Relaxed structures from a DFT study of interstitial H in amorphous In-Ga-Zn oxide (In:Ga:Zn = 1:4:1)

They can include metastable forms and reference structures, such as a clean host or a free molecule. Learned potentials proposed many of the starting structures, and made any amorphous part.

A periodic cell (Ga48HIn12O102Zn12, charge +1), relaxed in r2SCAN:
175
Lattice="12.9534 0 0 0 12.9534 0 0 0 12.9534" pbc="T T T"
Ga 8.23 7.354 -0.001
O 3.669 12.028 0.022
O 12.219 5.276 0.069
O 4.742 5.463 0.161
O 1.75 9.056 0.318
Ga 0.248 10.105 0.365
O 8.813 9.093 0.553
O 9.914 6.507 0.764
O 2.643 3.481 0.922
Ga 3.01 5.347 1.038
O 7.332 6.382 1.387
Zn 10.573 8.275 1.362
O 1.26 0.208 1.523
Zn 7.324 9.978 1.483
In 7.21 1.781 1.615
Ga 9.679 12.433 1.634
O 5.891 3.378 1.706
O 10.221 3.684 1.707
Zn 5.474 6.831 1.81
O 9.191 1.263 1.861
Zn 2.802 8.623 1.949
In 2.873 11.876 1.9
In 12.247 4.626 1.964
O 11.378 0.073 2.149
O 0.611 10.764 2.108
O 12.719 2.629 2.2
O 3.534 6.742 2.179
In 1.862 2.031 2.391
O 8.27 11.501 2.35
Ga 10.914 1.974 2.457
O 3.762 10.181 2.459
O 1.339 5.201 2.618
In 9.167 5.434 2.578
O 3.6 0.75 2.775
O 6.299 8.839 2.764
Ga 12.924 12.411 2.939
O 11.175 8.946 3.008
H 1.467 4.383 3.219
O 1.408 8.071 3.185
O 6.579 0.775 3.373
Zn 6.087 4.379 3.378
O 11.239 5.671 3.427
O 8.909 7.309 3.578
In 0.061 9.457 3.774
Ga 4.914 1.399 3.856
O 7.978 4.131 3.87
Ga 1.961 6.512 3.86
Ga 7.151 7.634 3.884
Zn 4.934 9.836 3.927
Ga 7.663 12.277 3.909
O 1.064 0.571 4.034
O 5.855 6.287 3.967
O 1.705 3.224 4.176
O 4.728 3.198 4.163
O 11.136 2.033 4.304
Ga 10.034 8.534 4.375
O 12.297 11.395 4.412
Zn 0.092 2.127 4.796
O 3.261 5.614 4.843
O 6.536 11.113 4.809
O 9.098 12.761 4.949
Ga 3.22 3.783 5.038
O 9.188 10.009 5.03
Ga 11.871 6.112 5.074
O 3.973 8.4 5.11
Zn 2.568 12.821 5.089
O 3.584 11.097 5.238
O 0.756 6.312 5.355
Ga 4.644 6.712 5.403
O 4.364 0.8 5.559
Ga 10.115 1.27 5.589
O 11.225 7.786 5.587
Ga 8.012 3.831 5.708
O 7.197 8.153 5.668
O 1.03 9.675 5.717
Ga 2.86 9.568 6.055
Ga 7.515 9.94 6.072
Ga 0.097 11.284 6.105
Ga 9.972 11.419 6.105
O 11.404 4.914 6.362
In 5.203 11.901 6.384
O 9.18 2.548 6.481
O 8.475 5.449 6.466
O 6.598 2.948 6.557
O 1.365 12.501 6.61
O 12.75 2.112 6.731
O 3.479 3.197 6.74
O 10.835 0.075 6.819
Ga 5.034 2.033 6.92
O 5.422 6.042 6.924
O 11.516 10.587 6.853
O 5.902 10.053 7.093
Ga 1.314 6.199 7.151
O 8.637 10.851 7.325
O 6.346 0.447 7.44
In 7.231 6.884 7.365
Ga 12.299 3.729 7.49
In 11.672 8.7 7.515
O 1.043 4.445 7.681
O 3.015 6.484 7.686
Ga 0.681 0.794 7.756
In 10.024 5.622 7.861
O 2.901 9.419 7.898
In 7.882 1.793 8.047
O 0.161 7.306 8.086
Ga 2.39 3.296 8.277
O 10.11 7.68 8.345
O 4.233 11.985 8.253
Ga 4.496 5.452 8.499
O 4.422 1.702 8.678
Ga 10.954 0.164 8.757
O 7.264 8.447 8.79
O 12.758 12.491 8.776
O 11.283 4.352 8.904
Ga 6.132 9.885 8.884
O 9.077 0.197 8.955
O 1.478 1.88 8.969
O 5.972 4.248 9.002
Zn 3.35 7.875 9.044
O 8.294 6.126 9.145
Ga 3.285 10.727 9.102
Ga 8.549 11.381 9.102
Ga 5.513 0.094 9.191
O 8.625 3.34 9.305
O 3.467 4.165 9.437
O 11.44 1.834 9.471
O 12.441 9.535 9.594
O 6.774 11.491 9.583
Ga 8.85 8.002 9.723
Ga 4.968 2.962 9.901
Ga 7.505 4.684 9.929
O 4.74 6.726 9.851
Ga 0.205 7.867 9.875
O 6.624 1.583 10.011
Ga 10.314 3.19 10.046
O 4.694 9.674 10.077
O 9.085 9.899 10.142
Ga 12.906 11.248 10.201
O 2.038 11.441 10.217
O 1.945 8.047 10.389
O 10.982 11.927 10.408
Zn 0.239 2.094 10.554
O 12.411 6.527 10.888
O 4.695 12.733 10.851
O 1.234 3.699 11.25
O 10.08 4.418 11.442
O 9.504 7.405 11.389
Ga 2.916 12.613 11.357
Ga 7.583 1.479 11.55
O 9.43 1.651 11.515
O 6.698 5.103 11.527
Ga 5.387 6.498 11.571
Ga 10.677 0.292 11.682
O 4.58 2.967 11.738
O 2.026 1.204 11.756
Ga 0.592 5.314 11.781
O 6.743 7.847 11.807
Ga 5.477 9.235 11.78
In 10.033 10.07 11.94
Ga 10.786 6.077 11.993
O 12.074 1.4 12.074
Ga 2.726 2.911 12.09
Ga 2.461 7.879 12.106
O 0.219 11.474 12.078
O 4.26 7.998 12.394
Ga 5.468 12.195 12.459
O 2.026 6.138 12.611
O 7.551 2.947 12.724
Zn 0.436 0.338 12.824
O 6.161 10.539 12.835
O 9.907 11.981 12.84
O 6.785 0.428 12.901
Zn 9.543 3.272 12.895
Ga 5.893 3.966 12.872
O 11.642 9.215 12.946

A periodic cell (Ga48HIn12O102Zn12, charge +1), relaxed in HSE06:
175
Lattice="12.9534 0 0 0 12.9534 0 0 0 12.9534" pbc="T T T"
Ga 8.231 7.347 0.009
O 3.684 12.043 0.012
O 12.227 5.295 0.09
O 4.751 5.457 0.15
O 1.726 9.031 0.316
Ga 0.242 10.101 0.35
O 8.809 9.089 0.557
O 9.916 6.508 0.777
O 2.643 3.488 0.923
Ga 3.028 5.351 1.018
O 7.337 6.384 1.395
Zn 10.575 8.281 1.375
O 1.272 0.213 1.52
Zn 7.325 9.986 1.487
In 7.203 1.762 1.592
Ga 9.684 12.449 1.632
O 5.915 3.372 1.695
O 10.217 3.686 1.716
Zn 5.478 6.842 1.816
O 9.185 1.271 1.856
Zn 2.79 8.626 1.947
In 2.904 11.913 1.885
In 12.236 4.624 1.97
O 0.588 10.77 2.082
O 11.373 0.087 2.166
O 12.715 2.638 2.218
O 3.537 6.739 2.157
In 1.856 2.036 2.391
O 8.28 11.514 2.351
Ga 10.908 1.983 2.472
O 3.724 10.204 2.473
O 1.316 5.202 2.634
In 9.175 5.442 2.591
O 3.607 0.772 2.761
O 6.302 8.846 2.776
Ga 12.931 12.417 2.925
O 11.204 8.893 3.041
H 1.458 4.386 3.215
O 1.423 8.074 3.207
O 6.578 0.772 3.354
Zn 6.108 4.371 3.374
O 11.234 5.659 3.434
O 8.905 7.317 3.58
In 0.084 9.475 3.745
Ga 4.921 1.404 3.849
O 7.989 4.156 3.89
Ga 1.929 6.502 3.873
Ga 7.152 7.639 3.896
Zn 4.923 9.841 3.923
Ga 7.669 12.284 3.909
O 1.078 0.566 4.023
O 5.855 6.294 3.968
O 1.719 3.216 4.167
O 4.739 3.201 4.161
O 11.128 2.027 4.314
Ga 10.037 8.525 4.394
O 12.322 11.391 4.394
Zn 0.094 2.115 4.79
O 3.25 5.62 4.842
O 6.551 11.124 4.817
Ga 3.228 3.785 5.026
O 9.201 10.01 5.033
O 9.098 12.756 4.959
Ga 11.852 6.109 5.081
O 3.988 8.408 5.121
Zn 2.576 12.826 5.11
O 3.602 11.105 5.256
O 0.734 6.314 5.365
Ga 4.639 6.714 5.394
O 4.382 0.8 5.55
Ga 10.112 1.261 5.597
O 11.173 7.751 5.633
Ga 8.014 3.832 5.722
O 7.221 8.156 5.677
O 1.054 9.686 5.689
Ga 2.873 9.575 6.056
Ga 7.529 9.944 6.071
Ga 0.108 11.273 6.085
Ga 9.978 11.415 6.113
O 11.385 4.907 6.36
In 5.221 11.902 6.387
O 9.163 2.53 6.482
O 8.462 5.445 6.489
O 6.598 2.951 6.567
O 1.346 12.508 6.606
O 12.744 2.115 6.73
O 3.467 3.183 6.723
O 10.834 0.068 6.824
O 11.532 10.569 6.827
Ga 5.035 2.033 6.915
O 5.406 6.077 6.933
O 5.929 10.066 7.095
Ga 1.293 6.199 7.16
O 8.663 10.83 7.337
O 6.353 0.45 7.436
In 7.222 6.889 7.368
Ga 12.282 3.728 7.482
In 11.656 8.702 7.528
O 1.021 4.446 7.678
O 2.992 6.473 7.694
Ga 0.667 0.796 7.755
In 10.022 5.644 7.851
O 2.918 9.426 7.896
In 7.878 1.791 8.052
O 0.151 7.317 8.089
O 4.254 11.979 8.249
Ga 2.377 3.301 8.254
O 10.125 7.675 8.382
Ga 4.484 5.461 8.502
O 4.43 1.699 8.668
Ga 10.949 0.177 8.762
O 7.269 8.441 8.798
O 12.754 12.503 8.785
O 9.075 0.195 8.943
O 11.252 4.353 8.882
Ga 6.148 9.888 8.882
O 1.471 1.887 8.952
O 5.954 4.255 9.001
Zn 3.325 7.869 9.042
O 8.289 6.122 9.135
Ga 3.304 10.728 9.102
Ga 8.564 11.377 9.108
Ga 5.524 0.095 9.182
O 8.606 3.326 9.329
O 3.458 4.157 9.412
O 11.431 1.846 9.475
O 12.443 9.535 9.588
O 6.792 11.489 9.576
Ga 8.848 7.993 9.736
Ga 4.953 2.965 9.888
Ga 7.491 4.685 9.913
O 4.722 6.723 9.858
Ga 0.192 7.864 9.879
O 6.622 1.579 10.005
Ga 10.306 3.203 10.039
O 4.714 9.681 10.074
O 9.089 9.895 10.165
Ga 12.895 11.247 10.19
O 2.057 11.447 10.208
O 1.928 8.047 10.393
O 10.974 11.936 10.397
Zn 0.239 2.099 10.551
O 4.708 12.724 10.84
O 12.409 6.525 10.901
O 1.23 3.7 11.264
Ga 2.934 12.617 11.341
O 9.483 7.375 11.399
Ga 7.587 1.48 11.536
O 9.427 1.635 11.524
O 10.115 4.4 11.457
O 6.692 5.095 11.515
Ga 5.388 6.493 11.568
Ga 10.682 0.29 11.678
O 4.57 2.977 11.724
O 2.044 1.202 11.751
Ga 0.588 5.313 11.794
O 6.734 7.839 11.824
Ga 5.475 9.227 11.775
Ga 10.784 6.069 12.007
In 10.009 10.075 11.965
O 12.088 1.376 12.065
Ga 2.722 2.912 12.094
Ga 2.457 7.873 12.102
O 0.226 11.46 12.057
O 4.251 8.001 12.382
Ga 5.479 12.189 12.442
O 2.032 6.131 12.601
O 7.547 2.938 12.712
Zn 0.461 0.32 12.806
O 6.152 10.533 12.831
O 9.926 11.981 12.847
O 6.788 0.424 12.885
Zn 9.538 3.26 12.898
Ga 5.895 3.96 12.861
O 11.622 9.232 12.952

A periodic cell (Ga48HIn12O102Zn12, charge -1), relaxed in r2SCAN:
175
Lattice="12.9534 0 0 0 12.9534 0 0 0 12.9534" pbc="T T T"
O 12.21 5.25 0.027
O 3.656 12.04 0.027
O 4.727 5.447 0.144
O 1.746 9.037 0.407
Ga 0.28 10.134 0.39
O 8.848 9.122 0.527
O 9.937 6.537 0.729
O 2.669 3.484 0.881
Ga 2.899 5.404 1.09
Zn 10.6 8.296 1.34
O 7.371 6.374 1.357
O 1.272 0.279 1.547
Zn 7.362 9.996 1.48
In 7.207 1.804 1.645
Ga 9.68 12.467 1.644
O 5.882 3.388 1.718
O 10.244 3.693 1.662
Zn 5.512 6.786 1.739
O 9.181 1.283 1.911
In 2.878 11.953 1.932
In 12.39 4.664 1.961
Zn 2.855 8.641 2.046
O 11.387 0.113 2.111
O 3.634 6.822 2.113
O 0.606 10.802 2.138
O 12.729 2.645 2.183
O 1.394 5.371 2.334
Ga 10.929 2.023 2.444
In 1.878 2.146 2.406
O 8.275 11.532 2.363
In 9.185 5.425 2.53
O 3.795 10.259 2.458
O 3.628 0.83 2.734
O 6.363 8.875 2.76
O 11.212 8.926 3.001
Ga 12.901 12.441 2.954
O 6.566 0.801 3.405
Zn 6.088 4.374 3.388
O 11.209 5.66 3.35
O 1.542 8.136 3.39
O 8.922 7.312 3.544
Ga 1.804 6.387 3.808
In 0.075 9.486 3.797
Ga 4.891 1.426 3.888
O 7.992 4.108 3.854
Ga 7.166 7.647 3.878
Zn 4.971 9.869 3.919
Ga 7.66 12.309 3.924
O 5.901 6.272 3.956
O 1.066 0.509 4.06
O 4.73 3.226 4.218
O 11.168 2.03 4.294
O 1.729 3.123 4.265
Ga 10.032 8.546 4.351
O 12.17 11.438 4.412
Zn 0.132 2.116 4.82
O 3.211 5.648 4.837
O 6.538 11.133 4.814
Ga 11.758 6.069 5.031
O 9.2 10.035 4.992
O 9.104 12.79 4.955
Ga 3.187 3.812 5.066
O 4.21 8.475 5.107
Zn 2.532 12.736 5.133
O 0.617 6.064 5.226
Ga 4.641 6.72 5.319
O 3.511 11.031 5.306
O 4.332 0.787 5.575
Ga 10.148 1.294 5.59
O 11.196 7.773 5.573
Ga 7.99 3.817 5.697
O 7.291 8.154 5.667
O 0.959 9.819 5.713
Ga 2.776 9.348 6.035
Ga 7.527 9.95 6.059
Ga 0.024 11.386 6.095
Ga 9.984 11.435 6.073
H 2.107 7.733 6.172
O 11.237 4.88 6.303
In 5.146 11.857 6.387
O 9.163 2.54 6.471
O 6.585 2.912 6.55
O 8.387 5.438 6.474
O 1.298 12.579 6.647
O 12.678 2.167 6.742
O 10.861 0.091 6.819
O 3.499 3.265 6.791
Ga 4.997 2.032 6.925
O 5.337 6.09 6.919
O 11.489 10.62 6.898
Ga 1.424 6.41 6.983
O 5.94 10.053 7.099
O 8.653 10.86 7.3
O 6.361 0.397 7.432
Ga 12.312 3.846 7.413
In 7.158 6.898 7.366
O 1.034 4.577 7.541
In 11.679 8.711 7.487
Ga 0.65 0.891 7.776
In 9.965 5.634 7.841
O 2.944 9.377 7.919
In 7.867 1.776 8.033
O 2.944 6.301 8.011
O 0.156 7.329 8.055
Ga 2.329 3.479 8.274
O 10.104 7.69 8.32
O 4.249 11.948 8.282
Ga 4.506 5.419 8.562
O 4.453 1.646 8.68
Ga 10.957 0.179 8.768
O 7.265 8.456 8.796
O 12.772 12.577 8.845
O 9.089 0.189 8.948
O 1.446 2.015 8.943
O 11.294 4.4 8.868
Ga 6.128 9.892 8.888
O 5.971 4.21 8.995
O 8.267 6.133 9.136
Zn 3.375 7.848 9.095
Ga 3.272 10.692 9.102
Ga 8.559 11.374 9.076
Ga 5.536 0.065 9.186
O 8.625 3.349 9.272
O 11.411 1.847 9.507
O 3.483 4.093 9.528
O 12.454 9.568 9.599
O 6.798 11.484 9.596
Ga 8.858 8.01 9.703
Ga 0.246 7.896 9.836
Ga 4.971 2.907 9.905
Ga 7.497 4.68 9.924
O 4.828 6.728 9.87
O 6.65 1.566 10.019
Ga 10.323 3.244 9.996
O 4.715 9.684 10.098
O 9.107 9.906 10.124
Ga 12.935 11.27 10.216
O 2.047 11.456 10.212
O 1.955 8.175 10.421
O 10.993 11.922 10.442
Zn 0.235 2.122 10.555
O 12.431 6.571 10.871
O 4.715 12.735 10.861
O 1.224 3.718 11.245
Ga 2.929 12.628 11.35
O 10.057 4.443 11.404
O 9.52 7.415 11.358
O 9.416 1.647 11.544
O 6.711 5.09 11.528
Ga 7.576 1.476 11.58
Ga 5.395 6.492 11.604
Ga 10.687 0.316 11.693
O 2.035 1.224 11.713
O 4.612 2.913 11.75
Ga 0.602 5.346 11.76
O 6.758 7.85 11.834
Ga 5.498 9.241 11.788
In 10.076 10.117 11.91
Ga 10.804 6.087 11.967
O 12.087 1.413 12.081
Ga 2.741 2.94 12.059
Ga 2.466 7.921 12.136
O 0.262 11.501 12.099
O 4.271 8.022 12.385
O 2.071 6.153 12.518
Ga 5.459 12.201 12.482
O 7.547 2.949 12.743
Zn 0.468 0.382 12.842
O 6.178 10.553 12.84
O 9.899 12.007 12.849
O 6.773 0.435 12.936
Zn 9.553 3.281 12.867
Ga 5.871 3.957 12.872
Ga 8.265 7.375 12.935
O 11.667 9.261 12.945

A periodic cell (Ga48HIn12O102Zn12, charge -1), relaxed in HSE06:
175
Lattice="12.9534 0 0 0 12.9534 0 0 0 12.9534" pbc="T T T"
O 12.214 5.262 0.045
O 3.669 12.059 0.021
O 4.73 5.445 0.145
O 1.73 9.03 0.39
Ga 0.271 10.132 0.371
O 8.841 9.118 0.529
O 9.937 6.539 0.739
O 2.666 3.482 0.889
Ga 2.889 5.406 1.097
Zn 10.601 8.302 1.348
O 7.375 6.376 1.367
O 1.281 0.282 1.543
Zn 7.362 10.004 1.488
In 7.2 1.788 1.626
Ga 9.684 12.485 1.643
O 5.907 3.385 1.712
O 10.236 3.696 1.671
Zn 5.507 6.774 1.733
O 9.173 1.294 1.905
In 2.901 11.983 1.918
In 12.39 4.666 1.968
Zn 2.835 8.648 2.038
O 11.381 0.132 2.125
O 3.629 6.827 2.096
O 0.579 10.807 2.111
O 12.725 2.658 2.206
O 1.391 5.365 2.343
In 1.873 2.146 2.406
O 8.287 11.544 2.365
Ga 10.922 2.035 2.459
In 9.194 5.432 2.542
O 3.751 10.278 2.478
O 3.629 0.842 2.735
O 6.369 8.894 2.78
Ga 12.903 12.444 2.942
O 11.227 8.888 3.025
O 6.566 0.796 3.388
Zn 6.109 4.368 3.392
O 11.212 5.65 3.355
O 1.52 8.124 3.369
O 8.916 7.312 3.552
Ga 1.794 6.389 3.812
In 0.087 9.501 3.766
Ga 4.898 1.427 3.885
O 8.003 4.133 3.878
Ga 7.161 7.652 3.883
Zn 4.957 9.873 3.919
Ga 7.668 12.314 3.925
O 5.894 6.28 3.954
O 1.074 0.494 4.054
O 4.742 3.224 4.216
O 11.159 2.024 4.305
O 1.744 3.104 4.261
Ga 10.033 8.536 4.364
O 12.181 11.433 4.391
Zn 0.134 2.101 4.814
O 3.209 5.646 4.827
O 6.555 11.147 4.826
Ga 11.753 6.07 5.034
O 9.212 10.032 5
O 9.107 12.783 4.966
Ga 3.196 3.811 5.051
O 4.203 8.475 5.111
O 0.609 6.069 5.229
Zn 2.544 12.74 5.152
Ga 4.634 6.721 5.319
O 3.541 11.042 5.324
O 4.355 0.789 5.572
Ga 10.145 1.284 5.599
O 11.163 7.749 5.603
Ga 7.996 3.818 5.713
O 7.301 8.157 5.672
O 0.995 9.842 5.659
Ga 2.79 9.363 6.04
Ga 7.54 9.955 6.058
Ga 0.035 11.378 6.066
Ga 9.99 11.429 6.083
H 2.092 7.741 6.167
O 11.231 4.883 6.304
In 5.168 11.862 6.394
O 9.151 2.523 6.474
O 8.384 5.435 6.496
O 6.589 2.914 6.561
O 1.279 12.586 6.64
O 12.677 2.172 6.739
O 10.862 0.082 6.826
O 3.491 3.256 6.774
Ga 5 2.037 6.922
O 5.339 6.113 6.923
O 11.511 10.601 6.869
Ga 1.41 6.416 6.985
O 5.965 10.066 7.104
O 8.678 10.84 7.314
O 6.371 0.4 7.436
Ga 12.303 3.848 7.407
In 7.159 6.904 7.363
O 1.019 4.583 7.547
In 11.663 8.71 7.496
Ga 0.638 0.893 7.774
In 9.967 5.652 7.833
O 2.955 9.384 7.92
In 7.865 1.774 8.04
O 2.943 6.298 7.988
O 0.148 7.343 8.057
Ga 2.322 3.481 8.253
O 10.114 7.686 8.348
O 4.27 11.945 8.281
Ga 4.501 5.427 8.559
O 4.462 1.647 8.672
Ga 10.955 0.191 8.774
O 11.269 4.401 8.849
O 7.27 8.448 8.803
O 9.088 0.188 8.938
O 1.44 2.022 8.927
Ga 6.146 9.893 8.889
O 12.77 12.59 8.856
O 5.958 4.216 8.995
O 8.266 6.128 9.126
Zn 3.349 7.838 9.086
Ga 3.294 10.694 9.104
Ga 8.573 11.371 9.083
Ga 5.548 0.068 9.182
O 8.609 3.335 9.296
O 11.402 1.859 9.511
O 3.477 4.092 9.501
O 12.458 9.568 9.595
O 6.815 11.482 9.593
Ga 8.857 8.003 9.715
Ga 0.231 7.891 9.841
Ga 4.957 2.913 9.895
Ga 7.485 4.683 9.912
O 4.806 6.723 9.876
O 6.647 1.563 10.018
Ga 10.316 3.256 9.989
O 4.734 9.69 10.096
O 9.111 9.902 10.145
Ga 12.928 11.27 10.206
O 2.065 11.456 10.206
O 1.94 8.149 10.422
O 10.984 11.931 10.431
Zn 0.238 2.126 10.551
O 12.425 6.565 10.881
O 4.726 12.726 10.853
O 1.224 3.72 11.26
Ga 2.944 12.63 11.336
O 10.086 4.426 11.418
O 9.498 7.386 11.367
O 6.699 5.081 11.517
Ga 7.576 1.476 11.571
O 9.412 1.628 11.56
Ga 5.389 6.486 11.602
Ga 10.691 0.313 11.689
O 2.05 1.221 11.709
O 4.599 2.928 11.738
Ga 0.596 5.345 11.772
Ga 5.495 9.232 11.785
O 6.746 7.839 11.852
In 10.052 10.121 11.933
Ga 10.798 6.079 11.982
O 12.1 1.393 12.071
Ga 2.735 2.938 12.069
Ga 2.461 7.912 12.132
O 0.265 11.492 12.078
O 4.261 8.021 12.371
O 2.064 6.149 12.525
Ga 5.468 12.195 12.469
O 7.539 2.942 12.733
Zn 0.487 0.366 12.826
O 6.166 10.546 12.837
O 6.773 0.432 12.925
Zn 9.547 3.27 12.872
Ga 5.869 3.954 12.867
Ga 8.263 7.369 12.944
O 11.649 9.274 12.944
O 9.922 12.006 12.858

A periodic cell (Ga48HIn12O102Zn12, charge +1), relaxed in r2SCAN:
175
Lattice="12.9534 0 0 0 12.9534 0 0 0 12.9534" pbc="T T T"
O 12.207 5.213 0.036
O 3.658 12.026 0.021
O 4.714 5.451 0.18
O 1.715 9.005 0.331
Ga 0.265 10.132 0.367
O 8.826 9.111 0.538
O 9.94 6.53 0.77
O 2.667 3.421 0.889
Ga 2.908 5.329 0.996
Zn 10.587 8.307 1.345
O 7.357 6.389 1.38
Zn 7.337 9.998 1.467
O 1.263 0.291 1.571
In 7.204 1.77 1.617
O 5.898 3.374 1.722
O 10.248 3.704 1.707
Ga 9.693 12.462 1.656
Zn 5.493 6.788 1.759
O 9.194 1.289 1.87
Zn 2.823 8.752 1.938
In 2.898 11.99 1.924
In 12.4 4.673 1.978
O 3.568 6.823 2.102
O 0.641 10.791 2.103
O 11.387 0.102 2.168
O 12.716 2.654 2.216
O 1.443 5.316 2.309
O 8.274 11.523 2.347
O 3.809 10.285 2.448
Ga 10.922 2.022 2.473
In 1.836 2.173 2.479
In 9.205 5.422 2.56
O 3.586 0.853 2.795
O 6.338 8.862 2.756
Ga 12.947 12.45 2.95
O 11.227 8.894 3.016
O 1.562 8.136 3.33
O 6.57 0.785 3.385
Zn 6.108 4.385 3.384
O 11.256 5.613 3.436
Ga 2.212 6.478 3.497
O 8.934 7.284 3.591
In 0.105 9.464 3.756
Ga 4.917 1.441 3.876
O 7.996 4.14 3.879
O 5.856 6.295 3.943
Ga 7.169 7.631 3.858
Zn 4.972 9.854 3.906
Ga 7.659 12.287 3.907
O 1.066 0.6 4.075
O 4.719 3.241 4.175
O 11.133 2.039 4.325
O 1.624 3.28 4.356
Ga 10.066 8.512 4.374
O 12.327 11.392 4.403
O 3.238 5.662 4.817
O 6.544 11.116 4.807
Zn 0.075 2.123 4.865
O 9.103 12.748 4.943
O 9.209 9.981 5.025
Ga 3.214 3.815 5.053
H 0.935 5.049 5.148
Ga 11.717 6.016 5.125
O 4.053 8.443 5.109
Zn 2.562 12.841 5.112
O 3.574 11.122 5.236
O 0.697 5.976 5.378
Ga 4.654 6.733 5.387
O 4.361 0.827 5.573
Ga 10.117 1.253 5.597
O 11.253 7.736 5.599
Ga 8.029 3.826 5.712
O 7.206 8.14 5.653
O 1.036 9.651 5.725
Ga 2.874 9.565 6.024
Ga 7.514 9.926 6.058
Ga 0.106 11.253 6.103
Ga 9.972 11.401 6.097
O 11.344 4.837 6.447
In 5.201 11.908 6.376
O 9.184 2.531 6.491
O 6.611 2.941 6.547
O 8.484 5.436 6.494
O 1.365 12.469 6.631
O 10.821 0.045 6.826
O 12.696 2.065 6.792
O 3.525 3.273 6.771
O 11.514 10.553 6.829
Ga 5.04 2.053 6.926
O 5.406 6.053 6.918
O 5.904 10.058 7.077
Ga 1.292 6.131 7.281
O 8.639 10.831 7.316
O 6.343 0.447 7.447
In 7.227 6.88 7.358
In 11.626 8.686 7.54
Ga 12.257 3.658 7.591
O 1.019 4.375 7.734
O 2.998 6.456 7.702
Ga 0.674 0.754 7.773
O 2.924 9.397 7.87
In 7.882 1.786 8.05
In 9.977 5.555 7.961
O 0.146 7.3 8.085
O 4.225 11.98 8.243
Ga 2.418 3.245 8.301
O 10.09 7.639 8.365
Ga 4.495 5.427 8.495
O 4.41 1.703 8.675
Ga 10.942 0.144 8.763
O 7.26 8.449 8.776
O 12.736 12.462 8.788
Ga 6.12 9.88 8.866
O 9.071 0.179 8.965
O 1.493 1.831 8.973
O 5.969 4.225 8.989
O 11.291 4.34 9.006
Zn 3.367 7.873 9.044
Ga 3.276 10.709 9.075
Ga 8.532 11.366 9.091
Ga 5.502 0.085 9.186
O 8.247 6.125 9.171
O 8.632 3.357 9.281
O 11.429 1.82 9.466
O 3.464 4.154 9.46
O 12.413 9.531 9.599
O 6.761 11.483 9.575
Ga 8.826 7.995 9.738
O 4.739 6.709 9.844
Ga 4.97 2.951 9.911
Ga 7.486 4.667 9.947
Ga 0.198 7.877 9.888
O 6.624 1.578 10.008
Ga 10.285 3.146 10.109
O 4.689 9.66 10.06
O 9.074 9.894 10.14
Ga 12.909 11.239 10.217
O 2.031 11.411 10.197
O 1.941 8.107 10.367
O 10.979 11.908 10.444
Zn 0.238 2.065 10.552
O 4.68 12.72 10.842
O 12.402 6.529 10.882
O 1.227 3.663 11.226
Ga 2.897 12.58 11.349
O 9.498 7.392 11.39
O 9.429 1.665 11.492
O 10.007 4.427 11.457
O 6.654 5.072 11.531
Ga 7.576 1.474 11.554
Ga 5.363 6.483 11.577
Ga 10.676 0.298 11.697
O 2.005 1.171 11.727
O 4.578 2.931 11.74
Ga 0.577 5.283 11.742
O 6.739 7.828 11.804
Ga 5.483 9.225 11.762
In 10.042 10.113 11.925
Ga 10.78 6.059 12.004
O 12.071 1.401 12.078
Ga 2.715 2.866 12.078
Ga 2.454 7.875 12.083
O 0.26 11.503 12.085
O 4.253 8.001 12.374
Ga 5.457 12.187 12.449
O 2.063 6.105 12.466
O 7.538 2.936 12.727
O 6.164 10.534 12.812
Zn 0.443 0.375 12.868
O 6.778 0.417 12.898
Zn 9.52 3.292 12.932
Ga 5.854 3.943 12.883
Ga 8.245 7.367 12.947
O 11.647 9.265 12.944
O 9.895 12.009 12.857
